Relaxed structures from a DFT study of interstitial Ni at the Ga core of the 30° Shockley partial in GaAs (F-43m)

They can include metastable forms and reference structures, such as a clean host or a free molecule. Learned potentials proposed many of the starting structures, and made any amorphous part.

The defect in the perfect supercell (As288Ga288Ni), relaxed in r2SCAN:
577
Lattice="20.8284 -19.6372 0 20.8284 19.6372 0 0 0 16.0337" pbc="T T T"
As 20.83 -17.181 0.001
Ga 23.144 -16.364 0.001
As 16.199 -13.909 0.001
As 23.141 -13.91 0.001
Ga 18.513 -13.091 0.001
Ga 25.455 -13.093 0.001
As 11.571 -10.637 0
As 18.512 -10.636 0
As 25.451 -10.639 0.002
Ga 13.885 -9.818 0
Ga 20.826 -9.819 0
Ga 27.764 -9.822 0.003
As 13.885 -7.364 0
As 20.826 -7.364 0
As 27.757 -7.369 0.003
Ga 30.07 -6.559 0.008
Ga 9.259 -6.546 0
Ga 16.199 -6.545 0
Ga 23.14 -6.546 0
As 9.259 -4.091 0
As 16.198 -4.091 0
As 23.136 -4.092 0.002
As 37.049 -4.086 0.009
Ga 4.633 -3.272 0.001
Ga 11.572 -3.273 0
Ga 18.512 -3.273 0
Ga 25.449 -3.273 0.003
Ga 32.355 -3.275 0.023
As 4.632 -0.818 0.001
As 11.572 -0.818 0
As 18.514 -0.819 0
As 25.456 -0.818 0.001
As 32.399 -0.819 0.001
As 39.35 -0.815 0.001
Ga 0.006 0.002 0.001
Ga 6.945 0 0
Ga 13.886 0 0
Ga 20.828 0 0
Ga 27.77 0.001 0.001
Ga 34.717 -0.001 0
As 6.944 2.455 0
As 13.886 2.454 0
As 20.828 2.455 0
As 27.771 2.455 0.001
As 34.713 2.454 0.001
Ga 9.258 3.273 0
Ga 16.201 3.272 0
Ga 23.143 3.273 0
Ga 30.085 3.273 0
Ga 37.028 3.274 0.001
As 9.257 5.727 0
As 16.201 5.726 0.002
As 23.143 5.727 0
As 30.085 5.728 0
Ga 11.572 6.545 0.001
Ga 18.515 6.545 0.001
Ga 25.457 6.546 0
Ga 32.399 6.546 0
As 11.572 8.999 0.002
As 18.514 9 0
As 25.458 9 0
Ga 13.887 9.819 -0.001
Ga 20.83 9.818 0.001
Ga 27.772 9.819 0
As 13.899 12.275 0.004
As 20.838 12.273 0.005
As 27.774 12.273 0
Ga 23.15 13.092 0.003
As 23.148 15.547 0.001
Ga 18.532 16.367 0.005
Ga 19.672 -16.364 2.005
As 19.67 -13.909 2.005
As 26.614 -13.91 2.005
Ga 15.042 -13.091 2.005
Ga 21.984 -13.092 2.005
As 15.041 -10.636 2.004
As 21.982 -10.637 2.005
As 28.927 -10.637 2.005
Ga 10.414 -9.819 2.004
Ga 17.355 -9.818 2.004
Ga 24.296 -9.819 2.006
As 10.416 -7.364 2.004
As 17.355 -7.364 2.004
As 24.293 -7.365 2.006
As 31.243 -7.365 2.006
Ga 12.729 -6.545 2.004
Ga 19.669 -6.546 2.004
Ga 26.606 -6.547 2.008
Ga 33.558 -6.545 2.004
As 5.79 -4.091 2.004
As 12.729 -4.091 2.004
As 19.668 -4.091 2.005
As 26.607 -4.092 2.007
As 33.556 -4.091 2.003
Ga 8.103 -3.273 2.004
Ga 15.042 -3.273 2.004
Ga 21.98 -3.272 2.005
Ga 28.92 -3.273 2.01
Ga 35.874 -3.271 2.003
As 1.162 -0.817 2.005
As 8.102 -0.818 2.004
As 15.043 -0.818 2.004
As 21.985 -0.818 2.005
As 28.929 -0.818 2.005
As 35.873 -0.817 2.005
Ga 3.475 0.001 2.005
Ga 10.416 0 2.004
Ga 17.357 0 2.005
Ga 24.299 0 2.005
Ga 31.243 0.003 2.005
Ga 38.189 0.001 2.004
As 3.473 2.455 2.005
As 10.415 2.454 2.005
As 17.358 2.454 2.005
As 24.3 2.455 2.005
As 31.242 2.457 2.005
As 38.186 2.455 2.005
Ga 5.787 3.273 2.005
Ga 12.729 3.272 2.005
Ga 19.672 3.273 2.005
Ga 26.614 3.273 2.005
Ga 33.557 3.274 2.005
As 12.729 5.727 2.005
As 19.672 5.727 2.005
As 26.614 5.727 2.005
As 33.556 5.728 2.004
Ga 8.1 6.545 2.005
Ga 15.044 6.545 2.005
Ga 21.987 6.545 2.005
Ga 28.928 6.546 2.004
As 15.043 9 2.005
As 21.987 8.999 2.005
As 28.929 9.001 2.004
Ga 10.414 9.818 2.006
Ga 17.358 9.819 2.005
Ga 24.301 9.818 2.004
As 17.361 12.273 2.006
As 24.305 12.273 2.006
Ga 19.676 13.092 2.006
Ga 26.618 13.092 2.005
As 19.681 15.546 2.009
Ga 21.994 16.365 2.007
As 20.829 -17.182 4.009
Ga 23.143 -16.364 4.009
As 16.199 -13.909 4.009
As 23.142 -13.91 4.009
Ga 18.513 -13.091 4.009
Ga 25.456 -13.092 4.009
As 11.571 -10.637 4.009
As 18.511 -10.637 4.009
As 25.455 -10.637 4.009
Ga 13.885 -9.818 4.009
Ga 20.825 -9.819 4.009
Ga 27.77 -9.819 4.009
As 13.885 -7.364 4.009
As 20.823 -7.364 4.009
As 27.769 -7.364 4.009
Ga 9.26 -6.546 4.008
Ga 16.199 -6.545 4.008
Ga 23.136 -6.546 4.009
Ga 30.084 -6.546 4.009
As 9.259 -4.091 4.009
As 16.198 -4.091 4.009
As 23.137 -4.091 4.009
As 30.086 -4.091 4.009
As 37.027 -4.091 4.009
Ga 4.635 -3.272 4.008
Ga 11.572 -3.273 4.009
Ga 18.511 -3.273 4.009
Ga 25.45 -3.272 4.009
Ga 32.403 -3.272 4.009
As 4.632 -0.818 4.009
As 11.573 -0.818 4.009
As 18.514 -0.819 4.009
As 25.456 -0.818 4.009
As 32.4 -0.817 4.009
As 39.345 -0.818 4.009
Ga 0.003 0 4.009
Ga 6.946 0 4.008
Ga 13.886 0 4.008
Ga 20.828 0 4.009
Ga 27.771 0 4.009
Ga 34.714 0.001 4.009
As 6.945 2.455 4.009
As 13.886 2.454 4.009
As 20.828 2.455 4.009
As 27.771 2.454 4.009
As 34.714 2.455 4.009
Ga 9.258 3.273 4.009
Ga 16.2 3.272 4.009
Ga 23.143 3.273 4.009
Ga 30.085 3.275 4.009
Ga 37.029 3.273 4.009
As 9.258 5.727 4.009
As 16.201 5.727 4.009
As 23.144 5.727 4.009
As 30.085 5.729 4.009
Ga 11.572 6.545 4.009
Ga 18.515 6.546 4.009
Ga 25.458 6.546 4.009
Ga 32.399 6.546 4.008
As 11.572 8.999 4.009
As 18.515 9 4.009
As 25.458 9 4.009
Ga 13.886 9.818 4.009
Ga 20.83 9.818 4.009
Ga 27.772 9.818 4.008
As 13.886 12.273 4.009
As 20.833 12.272 4.009
As 27.775 12.273 4.008
Ga 16.201 13.092 4.009
Ga 23.147 13.091 4.008
As 23.151 15.546 4.009
Ga 18.516 16.364 4.009
Ga 19.672 -16.364 6.013
As 19.67 -13.909 6.013
As 26.614 -13.91 6.013
Ga 15.042 -13.091 6.013
Ga 21.984 -13.092 6.013
As 15.042 -10.636 6.013
As 21.982 -10.637 6.012
As 28.927 -10.637 6.013
Ga 10.414 -9.819 6.013
Ga 17.355 -9.818 6.013
Ga 24.296 -9.819 6.012
As 10.416 -7.364 6.013
As 17.355 -7.364 6.013
As 24.293 -7.365 6.011
As 31.243 -7.365 6.012
Ga 12.729 -6.545 6.013
Ga 19.669 -6.545 6.013
Ga 26.606 -6.547 6.01
Ga 33.558 -6.545 6.015
As 5.79 -4.091 6.013
As 12.729 -4.091 6.013
As 19.668 -4.091 6.013
As 26.607 -4.092 6.011
As 33.556 -4.091 6.016
Ga 8.103 -3.273 6.013
Ga 15.042 -3.273 6.013
Ga 21.98 -3.272 6.012
Ga 28.92 -3.273 6.009
Ga 35.874 -3.271 6.015
As 1.162 -0.817 6.012
As 8.102 -0.818 6.013
As 15.043 -0.818 6.013
As 21.985 -0.818 6.013
As 28.929 -0.818 6.013
As 35.873 -0.817 6.013
Ga 3.475 0.001 6.012
Ga 10.416 0 6.013
Ga 17.357 0 6.013
Ga 24.299 0 6.013
Ga 31.243 0.003 6.013
Ga 38.189 0.001 6.013
As 3.473 2.455 6.013
As 10.415 2.454 6.013
As 17.358 2.454 6.013
As 24.3 2.455 6.013
As 31.242 2.457 6.013
As 38.186 2.455 6.013
Ga 5.787 3.273 6.013
Ga 12.73 3.272 6.013
Ga 19.672 3.273 6.013
Ga 26.614 3.273 6.013
Ga 33.557 3.274 6.013
As 12.729 5.727 6.013
As 19.672 5.727 6.013
As 26.614 5.727 6.013
As 33.556 5.728 6.013
Ga 8.1 6.545 6.013
Ga 15.043 6.545 6.013
Ga 21.987 6.545 6.013
Ga 28.928 6.546 6.013
As 15.043 9 6.013
As 21.987 8.999 6.013
As 28.929 9.001 6.013
Ga 10.414 9.817 6.012
Ga 17.358 9.819 6.013
Ga 24.301 9.818 6.013
As 17.361 12.274 6.013
As 24.305 12.273 6.011
Ga 19.676 13.091 6.012
Ga 26.618 13.092 6.012
As 19.681 15.546 6.008
Ga 21.994 16.365 6.011
As 20.831 -17.181 8.017
Ga 23.144 -16.364 8.017
As 16.199 -13.909 8.017
As 23.141 -13.91 8.017
Ga 18.513 -13.091 8.017
Ga 25.455 -13.093 8.016
As 11.571 -10.637 8.017
As 18.512 -10.636 8.017
As 25.451 -10.639 8.016
Ga 13.885 -9.818 8.017
Ga 20.826 -9.818 8.017
Ga 27.764 -9.822 8.015
As 13.885 -7.364 8.017
As 20.826 -7.364 8.017
As 27.757 -7.368 8.014
Ga 30.07 -6.559 8.01
Ga 9.259 -6.546 8.017
Ga 16.199 -6.545 8.017
Ga 23.14 -6.546 8.017
As 9.259 -4.091 8.017
As 16.198 -4.091 8.017
As 23.137 -4.091 8.016
As 30.057 -4.103 8.021
As 37.049 -4.086 8.009
Ga 4.633 -3.272 8.017
Ga 11.572 -3.273 8.017
Ga 18.512 -3.273 8.017
Ga 25.449 -3.273 8.015
Ga 32.354 -3.274 7.995
As 4.632 -0.818 8.017
As 11.573 -0.818 8.017
As 18.514 -0.818 8.017
As 25.456 -0.818 8.017
As 32.399 -0.818 8.017
As 39.35 -0.815 8.016
Ga 0.006 0.002 8.016
Ga 6.945 0 8.017
Ga 13.886 0 8.017
Ga 20.828 0 8.017
Ga 27.77 0.001 8.017
Ga 34.717 -0.001 8.017
As 6.944 2.454 8.017
As 13.886 2.455 8.017
As 20.828 2.455 8.017
As 27.771 2.455 8.017
As 34.713 2.454 8.017
Ga 9.258 3.273 8.017
Ga 16.201 3.272 8.017
Ga 23.143 3.273 8.017
Ga 30.085 3.274 8.018
Ga 37.028 3.274 8.017
As 9.257 5.727 8.017
As 16.201 5.726 8.016
As 23.143 5.727 8.017
As 30.085 5.728 8.017
Ga 11.572 6.544 8.017
Ga 18.515 6.545 8.017
Ga 25.457 6.546 8.017
Ga 32.399 6.546 8.017
As 11.572 8.999 8.016
As 18.515 9 8.018
As 25.458 9 8.017
Ga 13.887 9.819 8.019
Ga 20.83 9.818 8.017
Ga 27.772 9.819 8.017
As 13.899 12.275 8.014
As 20.838 12.273 8.013
As 27.774 12.273 8.017
Ga 16.214 13.098 8.021
Ga 23.15 13.092 8.015
As 23.148 15.547 8.016
Ga 18.532 16.367 8.012
Ga 19.676 -16.36 10.021
As 19.672 -13.906 10.021
As 26.61 -13.913 10.021
Ga 15.042 -13.091 10.021
Ga 21.986 -13.09 10.021
As 15.042 -10.636 10.021
As 21.984 -10.636 10.021
As 28.916 -10.644 10.02
Ga 10.414 -9.818 10.021
Ga 17.356 -9.818 10.021
Ga 24.297 -9.819 10.021
Ga 31.226 -9.827 10.011
As 10.415 -7.364 10.021
As 17.356 -7.364 10.021
As 24.297 -7.364 10.022
As 31.226 -7.378 10.008
Ga 33.539 -6.571 9.988
Ga 12.729 -6.545 10.021
Ga 19.669 -6.546 10.021
Ga 26.612 -6.548 10.025
As 5.789 -4.091 10.021
As 12.729 -4.091 10.021
As 19.668 -4.091 10.021
As 26.599 -4.093 10.02
As 33.589 -4.051 9.973
Ga 8.102 -3.273 10.021
Ga 15.042 -3.272 10.021
Ga 21.981 -3.273 10.021
Ga 28.907 -3.269 10.025
Ga 35.901 -3.255 10.01
As 1.162 -0.817 10.021
As 8.102 -0.818 10.021
As 15.043 -0.818 10.021
As 21.985 -0.818 10.021
As 28.928 -0.816 10.021
As 35.888 -0.804 10.019
Ga 3.475 0 10.021
Ga 10.416 0 10.021
Ga 17.357 0 10.021
Ga 24.299 0 10.021
Ga 31.244 -0.001 10.022
Ga 38.199 0.011 10.021
As 3.472 2.454 10.021
As 10.415 2.454 10.021
As 17.358 2.454 10.021
As 24.3 2.454 10.021
As 31.242 2.455 10.022
As 38.191 2.463 10.021
Ga 5.785 3.271 10.021
Ga 12.729 3.273 10.021
Ga 19.672 3.273 10.021
Ga 26.614 3.273 10.021
Ga 33.557 3.273 10.021
As 12.73 5.728 10.021
As 19.672 5.727 10.021
As 26.614 5.727 10.021
As 33.556 5.727 10.021
Ga 8.095 6.54 10.021
Ga 15.046 6.544 10.021
Ga 21.987 6.546 10.021
Ga 28.928 6.546 10.021
As 15.043 9 10.023
As 21.987 9 10.021
As 28.928 9.001 10.021
Ga 17.36 9.82 10.023
Ga 24.301 9.819 10.021
As 17.379 12.274 10.016
As 24.304 12.273 10.021
Ga 19.688 13.093 10.017
Ga 26.617 13.092 10.021
As 19.68 15.548 10.021
Ga 21.992 16.366 10.021
As 20.831 -17.18 12.025
Ga 23.145 -16.363 12.025
As 16.2 -13.908 12.025
As 23.143 -13.909 12.025
Ga 18.514 -13.09 12.025
Ga 25.456 -13.091 12.025
As 11.571 -10.637 12.025
As 18.512 -10.636 12.025
As 25.455 -10.636 12.026
Ga 13.885 -9.818 12.025
Ga 20.826 -9.818 12.025
Ga 27.768 -9.815 12.025
As 13.885 -7.364 12.025
As 20.826 -7.364 12.025
As 27.78 -7.36 12.026
Ga 9.258 -6.545 12.025
Ga 16.199 -6.545 12.025
Ga 23.139 -6.546 12.025
Ga 30.103 -6.539 12.026
Ni 33.699 -5.265 12.026
As 9.259 -4.091 12.025
As 16.199 -4.091 12.025
As 23.135 -4.092 12.025
As 30.061 -4.083 12.026
As 37.033 -4.09 12.026
Ga 4.633 -3.273 12.025
Ga 11.572 -3.272 12.025
Ga 18.512 -3.273 12.025
Ga 25.447 -3.273 12.026
Ga 32.363 -3.246 12.025
As 4.631 -0.818 12.025
As 11.572 -0.818 12.025
As 18.514 -0.819 12.025
As 25.456 -0.818 12.026
As 32.411 -0.81 12.026
As 39.351 -0.815 12.026
Ga 0.006 0.002 12.025
Ga 6.944 -0.001 12.025
Ga 13.886 0 12.025
Ga 20.828 0 12.025
Ga 27.77 0.001 12.026
Ga 34.73 0.001 12.026
As 6.943 2.453 12.025
As 13.886 2.455 12.025
As 20.829 2.454 12.026
As 27.771 2.455 12.026
As 34.716 2.456 12.026
Ga 9.256 3.27 12.025
Ga 16.201 3.272 12.025
Ga 23.143 3.273 12.026
Ga 30.085 3.274 12.025
Ga 37.03 3.276 12.025
As 9.253 5.723 12.026
As 16.201 5.726 12.026
As 23.143 5.727 12.026
As 30.085 5.728 12.025
Ga 11.567 6.538 12.025
Ga 18.515 6.545 12.026
Ga 25.457 6.546 12.025
Ga 32.4 6.546 12.025
As 11.542 8.994 12.026
As 18.517 9 12.026
As 25.458 9 12.025
Ga 13.854 9.78 12.026
Ga 20.831 9.819 12.026
Ga 27.772 9.819 12.025
As 13.945 12.236 12.025
As 20.837 12.274 12.026
As 27.773 12.274 12.025
Ga 16.237 13.09 12.026
Ga 23.149 13.092 12.025
As 23.148 15.546 12.025
Ga 18.52 16.366 12.026
Ga 19.676 -16.359 14.03
As 19.672 -13.906 14.03
As 26.61 -13.913 14.03
Ga 15.042 -13.091 14.03
Ga 21.986 -13.09 14.03
As 15.042 -10.636 14.03
As 21.984 -10.636 14.03
As 28.916 -10.644 14.031
Ga 10.414 -9.818 14.03
Ga 17.356 -9.818 14.03
Ga 24.297 -9.819 14.03
Ga 31.226 -9.827 14.04
As 10.415 -7.364 14.029
As 17.356 -7.364 14.03
As 24.297 -7.364 14.029
As 31.226 -7.378 14.044
Ga 12.729 -6.545 14.03
Ga 19.669 -6.546 14.03
Ga 26.612 -6.548 14.026
As 5.789 -4.091 14.03
As 12.729 -4.091 14.029
As 19.668 -4.091 14.03
As 26.599 -4.093 14.032
Ga 8.102 -3.273 14.03
Ga 15.042 -3.273 14.03
Ga 21.981 -3.273 14.03
Ga 28.907 -3.269 14.027
Ga 35.901 -3.256 14.042
As 1.162 -0.817 14.03
As 8.102 -0.818 14.03
As 15.043 -0.818 14.03
As 21.985 -0.818 14.03
As 28.927 -0.816 14.03
As 35.888 -0.804 14.033
Ga 3.475 0 14.03
Ga 10.416 0 14.03
Ga 17.357 0 14.03
Ga 24.299 0 14.03
Ga 31.244 -0.001 14.03
Ga 38.199 0.011 14.03
As 3.472 2.454 14.03
As 10.415 2.454 14.03
As 17.358 2.454 14.03
As 24.3 2.454 14.03
As 31.242 2.455 14.029
As 38.191 2.463 14.03
Ga 5.785 3.271 14.03
Ga 12.729 3.273 14.03
Ga 19.672 3.273 14.03
Ga 26.614 3.273 14.03
Ga 33.557 3.273 14.03
As 12.73 5.728 14.03
As 19.672 5.727 14.03
As 26.614 5.727 14.03
As 33.556 5.727 14.03
Ga 8.095 6.54 14.031
Ga 15.046 6.544 14.031
Ga 21.987 6.546 14.03
Ga 28.928 6.546 14.03
As 15.043 8.999 14.029
As 21.987 9 14.03
As 28.928 9.001 14.03
Ga 17.359 9.82 14.028
Ga 24.301 9.819 14.03
As 17.379 12.274 14.036
As 24.304 12.273 14.03
Ga 19.689 13.094 14.034
Ga 26.617 13.092 14.03
As 19.681 15.548 14.03
Ga 21.992 16.366 14.03
Ga 33.54 -6.572 14.063
As 33.589 -4.051 14.079
As 30.057 -4.103 16.031
Ga 16.214 13.098 16.031
